Relaxed structures from a DFT study of F on O's site in a stack of monoclinic ZrO2(010) between TiN(001) electrodes

They can include metastable forms and reference structures, such as a clean host or a free molecule. Learned potentials proposed many of the starting structures, and made any amorphous part.

A periodic cell (FN60O111Ti60Zr56, net moment 0.6 μB), relaxed in r2SCAN:
288
Lattice="10.6607 0 0 3.6445 10.1684 0 0.1102 0.0105 29.9772" pbc="T T T"
Ti 9.622 1.469 0.026
Ti 5.594 2.373 0.043
Ti 1.397 3.214 0
N 12.366 5.237 0.048
Ti 10.282 5.707 0.04
N 8.236 6.092 0.009
Ti 3.181 0.59 0.084
N 7.609 1.887 0.076
Ti 7.918 3.992 0.107
N 5.883 4.409 0.054
Ti 3.808 4.842 0.059
Ti 6.198 6.492 0.066
Ti 12.657 7.26 0.09
N 10.629 7.777 0.069
Ti 8.562 8.138 0.093
N 6.491 8.635 0.069
Ti 4.488 8.954 0.052
Ti 10.895 9.941 0.106
Ti 5.234 0.169 2.116
N 3.159 0.595 2.11
Ti 1.086 1.002 2.063
N 9.684 1.435 2.104
N 5.542 2.292 2.12
Ti 3.462 2.727 2.112
N 1.408 3.123 2.087
Ti 10.013 3.536 2.059
N 7.942 3.979 2.117
N 3.788 4.827 2.119
Ti 12.375 5.238 2.137
N 10.311 5.663 2.123
N 6.177 6.517 2.128
Ti 4.109 6.936 2.143
N 12.7 7.36 2.135
N 8.564 8.215 2.142
Ti 6.486 8.641 2.143
N 4.42 9.055 2.109
Ti 13.008 9.493 2.065
Ti 7.623 1.863 2.163
Ti 5.857 4.398 2.156
Ti 8.246 6.104 2.166
Ti 10.638 7.775 2.15
N 10.946 9.906 2.154
N 5.232 0.168 4.223
Ti 3.151 0.595 4.204
N 1.094 1.014 4.207
Ti 9.698 1.431 4.227
N 7.62 1.858 4.246
Ti 5.545 2.288 4.231
N 3.476 2.708 4.207
Ti 1.396 3.129 4.236
N 10.004 3.549 4.233
Ti 7.95 3.966 4.241
N 5.866 4.399 4.245
Ti 3.789 4.823 4.22
N 12.385 5.248 4.248
Ti 10.323 5.658 4.243
N 8.25 6.093 4.242
Ti 6.18 6.516 4.238
N 4.111 6.945 4.225
Ti 12.696 7.376 4.233
Ti 8.571 8.217 4.237
N 6.494 8.642 4.238
Ti 4.409 9.081 4.227
N 13.019 9.487 4.239
Ti 10.969 9.902 4.25
N 10.632 7.788 4.26
Ti 5.225 0.176 6.313
N 3.163 0.591 6.335
Ti 1.102 1.032 6.34
Ti 7.617 1.835 6.332
Ti 3.484 2.689 6.296
N 1.414 3.134 6.331
N 7.934 3.965 6.33
N 3.802 4.83 6.311
N 10.32 5.669 6.346
Ti 8.258 6.087 6.319
N 6.184 6.527 6.325
Ti 4.11 6.966 6.302
N 12.707 7.374 6.344
N 8.562 8.214 6.341
Ti 6.501 8.641 6.34
N 4.432 9.078 6.336
N 10.949 9.905 6.344
N 9.692 1.434 6.355
N 5.552 2.279 6.355
Ti 9.999 3.552 6.411
Ti 5.867 4.405 6.359
Ti 12.397 5.254 6.383
Ti 10.629 7.788 6.39
Ti 13.03 9.489 6.408
N 5.23 0.16 8.411
Ti 3.203 0.619 8.447
Ti 9.683 1.437 8.415
Ti 5.506 2.228 8.43
N 3.49 2.708 8.392
Ti 1.495 3.092 8.376
Ti 7.896 3.933 8.375
Ti 3.846 4.833 8.357
Ti 10.245 5.665 8.395
N 8.256 6.074 8.398
Ti 6.187 6.55 8.382
N 4.127 6.972 8.391
Ti 12.8 7.393 8.399
Ti 8.498 8.24 8.392
Ti 4.5 9.077 8.385
Ti 10.882 9.954 8.383
N 1.105 1.059 8.49
N 7.602 1.819 8.495
N 5.875 4.397 8.476
N 12.409 5.27 8.499
N 10.619 7.783 8.516
N 6.499 8.645 8.542
N 9.984 3.556 8.578
N 13.056 9.494 8.584
O 3.89 4.827 10.427
O 6.247 6.53 10.437
O 3.124 0.496 10.461
O 1.347 3.255 10.473
O 4.546 9.298 10.521
O 11.052 9.783 10.467
O 5.582 2.382 10.634
O 7.827 3.667 10.557
O 8.463 8.21 10.572
O 9.617 1.454 10.699
Zr 5.878 4.556 10.674
Zr 2.021 5.32 10.663
O 10.468 5.628 10.682
O 12.637 7.443 10.662
Zr 10.373 7.764 10.671
Zr 9.818 3.642 10.771
Zr 13.222 9.456 10.816
Zr 6.473 8.482 10.984
Zr 1.588 1.355 11.274
Zr 7.197 1.511 11.283
O 10.71 3.074 12.653
O 5.475 4.721 12.73
O 5.225 7.568 12.726
O 12.286 9.937 12.715
O 0.564 0.346 12.796
O 6.004 0.488 12.767
O 2.43 5.229 12.781
O 8.274 5.187 12.845
O 10.572 7.631 12.778
O 6.884 9.582 12.779
O 2.682 2.234 12.863
O 7.937 2.43 13.035
Zr 4.294 1.164 13.621
Zr 9.71 1.392 13.701
Zr 4.166 6.094 13.678
Zr 9.44 6.324 13.908
Zr 1.492 3.747 13.969
Zr 6.944 4.084 14.03
Zr 10.806 9.31 14.066
Zr 5.445 9.086 14.155
O 4.915 2.837 14.65
O 3.795 7.875 14.808
O 9.08 8.105 14.772
O 10.843 5.279 14.956
O 10.303 2.758 15.115
O 3.315 0.293 15.227
O 8.633 0.324 15.249
O 5.457 5.342 15.217
O 2.825 5.259 15.274
O 0.647 0.21 15.383
O 5.991 0.298 15.408
O 8.123 5.387 15.373
O 2.246 2.825 15.577
O 6.493 7.985 15.64
O 11.79 7.956 15.573
O 7.459 2.947 15.716
Zr 4.047 3.821 16.23
Zr 13.545 9.041 16.272
Zr 8.235 9.107 16.34
Zr 9.257 3.871 16.398
Zr 12.06 6.149 16.537
Zr 1.974 1.136 16.768
Zr 7.315 1.181 16.801
Zr 6.596 6.258 16.758
O 3.822 2.176 17.43
O 2.904 7.313 17.436
O 8.319 7.361 17.465
O 9.056 2.237 17.579
O 10.504 5.023 17.679
O 5.157 4.848 17.772
O 2.498 4.823 17.887
O 4.197 9.908 17.861
O 9.54 9.935 17.909
O 12.203 9.944 17.94
O 6.858 9.952 17.911
O 7.82 4.873 17.97
O 1.073 2.265 18.191
F 10.985 7.39 18.238
O 6.422 2.246 18.291
O 5.616 7.296 18.264
Zr 3.88 6.211 18.887
Zr 10.04 1.131 18.971
Zr 4.685 1.177 18.977
Zr 9.177 6.24 18.957
Zr 11.859 3.983 19.346
Zr 6.491 3.986 19.39
Zr 5.629 9.035 19.375
Zr 10.943 9.195 19.47
O 4.725 2.936 20.04
O 10.097 2.908 20.05
O 3.893 7.956 20.071
O 9.252 7.995 20.099
O 2.594 5.394 20.421
O 10.605 5.394 20.381
O 0.788 0.269 20.479
O 3.446 0.262 20.489
O 8.76 0.293 20.541
O 5.263 5.378 20.496
O 7.939 5.399 20.453
O 6.106 0.323 20.554
O 2.106 2.895 20.795
O 11.872 7.992 20.83
O 7.375 2.918 20.892
O 6.591 7.995 20.871
Zr 9.153 3.935 21.504
Zr 3.817 3.997 21.523
Zr 13.643 8.999 21.517
Zr 8.301 9.04 21.598
Zr 2.066 1.149 21.985
Zr 11.84 6.245 21.967
Zr 6.536 6.272 22.01
Zr 7.335 1.259 22.145
O 3.78 2.296 22.641
O 9.077 2.286 22.72
O 2.804 7.368 22.723
O 8.218 7.374 22.829
O 10.458 4.817 22.898
O 4.183 9.937 22.978
O 9.478 10.08 23.029
O 2.437 4.833 23.078
O 5.11 4.854 23.063
O 7.752 4.861 23.094
O 1.011 2.277 23.305
O 5.424 7.378 23.299
O 10.824 7.315 23.418
O 6.837 10.107 23.354
O 12.094 10.129 23.513
O 6.394 2.367 23.58
Zr 9.254 5.976 24.117
Zr 10.14 1.188 24.166
Zr 3.807 6.223 24.154
Zr 4.663 1.452 24.293
Zr 12.047 3.799 24.636
Zr 5.496 8.968 24.593
Zr 10.567 9.036 24.555
Zr 6.37 4.236 24.713
O 2.788 2.603 25.453
O 10.254 2.663 25.516
O 10.639 5.035 25.519
O 3.99 7.803 25.494
O 5.604 0.099 25.619
O 0.842 0.306 25.59
O 2.386 5.642 25.602
O 5.176 5.574 25.61
O 9.626 7.409 25.642
O 5.192 2.906 25.674
O 7.942 5.245 25.674
O 6.883 8.281 25.801
O 11.944 8.672 25.969
Zr 11.506 6.65 26.54
Zr 7.831 6.999 26.92
Zr 3.786 2.993 27.334
Zr 4.32 6.765 27.31
Zr 10.175 3.636 27.418
Zr 1.31 0.832 27.627
Zr 5.428 0.188 27.747
O 3.348 0.84 27.725
O 9.909 1.338 27.843
O 1.507 3.002 27.825
Zr 12.893 9.45 27.78
O 10.367 5.656 27.921
O 12.935 7.295 27.928
O 4.396 9.005 27.92
O 5.552 2.228 28.035
O 3.876 4.875 27.955
O 6.206 6.581 27.989
O 8.715 8.345 28.043
O 11.029 10.076 28.022
N 10.095 3.566 29.822
N 1.217 0.978 29.866
N 3.577 2.749 29.918
N 4.22 6.932 29.934
N 13.093 9.475 29.919
N 5.327 0.185 29.973

A periodic cell (FN60O111Ti60Zr56, net moment 0.3 μB), relaxed in HSE06:
288
Lattice="10.6607 0 0 3.6445 10.1684 0 0.1102 0.0105 29.9772" pbc="T T T"
N 5.191 0.159 0.007
Ti 1.395 3.234 0.034
N 8.228 6.065 0.028
Ti 3.181 0.587 0.129
Ti 9.603 1.45 0.063
N 7.6 1.862 0.098
Ti 5.59 2.368 0.058
Ti 7.908 3.982 0.144
N 5.876 4.391 0.062
Ti 3.814 4.82 0.084
N 12.357 5.209 0.065
Ti 10.267 5.676 0.063
Ti 6.188 6.451 0.084
Ti 12.622 7.218 0.127
N 10.614 7.753 0.084
Ti 8.566 8.083 0.113
N 6.468 8.614 0.093
Ti 4.495 8.901 0.076
Ti 10.863 9.935 0.122
Ti 10 3.489 2.04
Ti 12.983 9.498 2.049
Ti 5.236 0.151 2.116
N 3.153 0.571 2.12
Ti 1.074 0.966 2.095
N 9.67 1.411 2.118
N 5.531 2.273 2.122
Ti 3.451 2.7 2.133
N 1.399 3.097 2.098
N 7.933 3.957 2.13
N 3.775 4.807 2.127
N 10.3 5.638 2.13
N 6.169 6.492 2.13
N 12.688 7.344 2.143
N 8.554 8.194 2.142
N 4.407 9.031 2.11
Ti 7.61 1.839 2.184
Ti 5.847 4.371 2.166
Ti 12.364 5.222 2.151
Ti 8.231 6.088 2.191
Ti 4.107 6.921 2.167
Ti 10.623 7.752 2.164
Ti 6.486 8.618 2.153
N 10.935 9.88 2.164
N 5.221 0.147 4.217
Ti 3.133 0.577 4.179
N 1.085 0.99 4.196
Ti 9.695 1.409 4.208
N 7.609 1.838 4.238
Ti 5.532 2.278 4.23
N 3.463 2.69 4.203
Ti 1.377 3.115 4.241
N 9.994 3.526 4.232
Ti 7.952 3.941 4.231
N 5.854 4.377 4.244
Ti 3.768 4.799 4.216
N 12.375 5.224 4.249
Ti 10.321 5.622 4.248
N 8.239 6.068 4.245
Ti 6.165 6.484 4.234
N 4.1 6.918 4.226
Ti 12.677 7.351 4.208
Ti 8.571 8.188 4.222
N 6.484 8.617 4.231
Ti 4.377 9.059 4.23
N 13.008 9.463 4.234
N 10.621 7.764 4.261
Ti 10.98 9.883 4.26
Ti 5.22 0.146 6.285
N 3.152 0.564 6.313
Ti 1.087 1.01 6.29
N 9.678 1.409 6.331
Ti 7.597 1.806 6.299
N 5.543 2.256 6.341
Ti 3.483 2.663 6.267
N 1.404 3.111 6.318
N 7.922 3.945 6.311
N 3.795 4.806 6.297
N 10.309 5.649 6.326
Ti 8.253 6.072 6.291
N 6.173 6.508 6.31
Ti 4.096 6.94 6.271
N 12.693 7.347 6.327
N 8.553 8.192 6.325
Ti 6.503 8.601 6.334
N 4.419 9.052 6.32
N 10.932 9.879 6.329
Ti 9.981 3.548 6.426
Ti 5.862 4.404 6.356
Ti 12.393 5.239 6.382
Ti 10.604 7.762 6.382
Ti 13 9.444 6.424
Ti 1.494 3.015 8.343
Ti 3.841 4.803 8.332
Ti 10.867 9.954 8.35
N 5.216 0.14 8.373
Ti 3.195 0.599 8.414
N 1.088 1.024 8.401
Ti 9.661 1.414 8.37
Ti 5.494 2.21 8.396
N 3.48 2.682 8.361
Ti 7.885 3.905 8.353
Ti 10.227 5.63 8.371
N 8.252 6.053 8.371
Ti 6.17 6.525 8.355
N 4.108 6.952 8.358
Ti 12.812 7.377 8.388
Ti 8.466 8.225 8.368
Ti 4.498 9.082 8.352
N 7.592 1.802 8.46
N 9.987 3.518 8.54
N 5.865 4.375 8.46
N 12.4 5.237 8.486
N 10.606 7.765 8.497
N 6.481 8.627 8.527
N 13.041 9.479 8.553
O 3.091 0.482 10.389
O 3.887 4.807 10.398
O 6.209 6.53 10.406
O 11.012 9.766 10.446
O 1.372 3.188 10.452
O 7.844 3.692 10.543
O 4.511 9.277 10.528
O 5.614 2.379 10.6
Zr 5.879 4.546 10.643
Zr 2.021 5.302 10.63
O 12.61 7.42 10.625
Zr 10.35 7.731 10.636
O 8.444 8.193 10.55
O 9.517 1.442 10.673
Zr 9.849 3.585 10.684
O 10.472 5.595 10.656
Zr 13.188 9.451 10.727
Zr 6.447 8.485 10.927
Zr 7.215 1.505 11.268
Zr 1.726 1.371 11.437
O 10.757 3.086 12.633
O 5.493 4.726 12.721
O 6.796 9.737 12.721
O 12.283 9.975 12.69
O 6.017 0.513 12.794
O 2.457 5.243 12.774
O 5.29 7.577 12.754
O 10.546 7.657 12.762
O 0.582 0.414 12.866
O 2.779 2.311 12.906
O 8.25 5.258 12.897
O 7.937 2.469 13.008
Zr 4.35 1.188 13.695
Zr 9.683 1.45 13.667
Zr 4.2 6.108 13.671
Zr 9.451 6.357 13.928
Zr 1.497 3.79 13.983
Zr 6.96 4.126 14.035
Zr 10.839 9.327 14.05
Zr 5.473 9.104 14.163
O 4.947 2.859 14.699
O 3.824 7.895 14.799
O 9.119 8.127 14.795
O 10.876 5.31 14.947
O 10.312 2.786 15.099
O 3.359 0.29 15.246
O 8.674 0.337 15.239
O 5.484 5.364 15.214
O 2.849 5.271 15.274
O 0.721 0.178 15.448
O 6.029 0.304 15.417
O 8.154 5.397 15.406
O 2.266 2.839 15.574
O 6.541 7.996 15.638
O 11.835 7.972 15.565
O 7.511 2.951 15.696
Zr 4.052 3.843 16.247
Zr 13.578 9.054 16.268
Zr 9.274 3.878 16.404
Zr 8.266 9.116 16.358
Zr 12.089 6.176 16.534
Zr 2.001 1.16 16.788
Zr 7.347 1.204 16.801
Zr 6.619 6.283 16.764
O 2.921 7.334 17.437
O 3.824 2.209 17.456
O 8.325 7.382 17.488
O 9.068 2.26 17.594
O 10.516 5.053 17.671
O 5.168 4.878 17.774
O 2.509 4.858 17.891
O 4.212 9.941 17.899
O 6.88 9.982 17.922
O 9.559 9.967 17.92
O 12.218 9.98 17.947
O 7.83 4.9 17.983
O 1.078 2.293 18.19
F 10.99 7.423 18.231
O 6.425 2.275 18.27
O 5.621 7.323 18.256
Zr 3.903 6.233 18.887
Zr 4.711 1.205 18.984
Zr 10.065 1.159 18.981
Zr 9.196 6.255 18.961
Zr 6.508 3.999 19.398
Zr 11.877 4.005 19.353
Zr 5.65 9.058 19.376
Zr 10.967 9.217 19.474
O 4.764 2.945 20.067
O 10.134 2.928 20.068
O 3.935 7.963 20.081
O 9.289 8.011 20.109
O 2.615 5.407 20.421
O 10.629 5.412 20.37
O 0.821 0.276 20.492
O 3.478 0.279 20.502
O 5.284 5.385 20.493
O 7.961 5.409 20.454
O 6.142 0.332 20.56
O 8.796 0.296 20.552
O 2.136 2.915 20.787
O 11.912 8.011 20.814
O 7.413 2.924 20.876
O 6.624 8.012 20.858
Zr 3.823 4.017 21.524
Zr 9.163 3.954 21.503
Zr 13.678 9.005 21.503
Zr 8.324 9.05 21.586
Zr 2.08 1.185 22.001
Zr 6.543 6.305 22.011
Zr 11.842 6.286 21.973
Zr 7.359 1.285 22.161
O 3.766 2.337 22.668
O 9.082 2.318 22.728
O 2.791 7.407 22.735
O 8.204 7.4 22.824
O 10.443 4.872 22.879
O 4.171 9.974 22.985
O 9.483 10.103 23.034
O 2.432 4.878 23.072
O 5.102 4.891 23.062
O 7.743 4.892 23.086
O 1.015 2.308 23.314
O 5.412 7.402 23.29
O 10.805 7.359 23.407
O 6.828 10.152 23.368
O 6.385 2.396 23.55
O 8.428 0.041 23.595
Zr 9.245 6.01 24.113
Zr 10.153 1.232 24.186
Zr 3.801 6.253 24.158
Zr 4.698 1.447 24.272
Zr 12.039 3.844 24.636
Zr 5.464 8.999 24.583
Zr 10.577 9.059 24.584
Zr 6.338 4.259 24.698
O 2.751 2.703 25.499
O 10.274 2.686 25.543
O 10.62 5.069 25.495
O 4.015 7.803 25.509
O 5.614 0.113 25.63
O 0.837 0.32 25.601
O 7.888 5.315 25.636
O 5.133 5.559 25.61
O 2.36 5.69 25.591
O 9.613 7.422 25.649
O 5.188 2.896 25.654
O 6.866 8.352 25.787
O 11.925 8.655 25.999
Zr 11.484 6.649 26.552
Zr 7.772 7.053 26.879
Zr 3.773 2.982 27.341
Zr 4.291 6.746 27.328
Zr 10.201 3.61 27.477
Zr 1.3 0.802 27.67
O 3.332 0.842 27.72
Zr 5.41 0.175 27.776
Zr 12.87 9.435 27.84
O 9.913 1.304 27.861
O 1.507 2.957 27.889
O 10.41 5.611 27.944
O 12.922 7.284 27.945
O 5.526 2.209 28.05
O 3.862 4.858 27.972
O 6.186 6.592 27.985
O 4.372 8.993 27.95
O 11.002 10.047 28.043
O 8.673 8.332 28.061
N 10.093 3.54 29.837
N 1.213 0.934 29.889
N 4.21 6.912 29.949
N 13.077 9.451 29.943
N 3.566 2.728 29.951
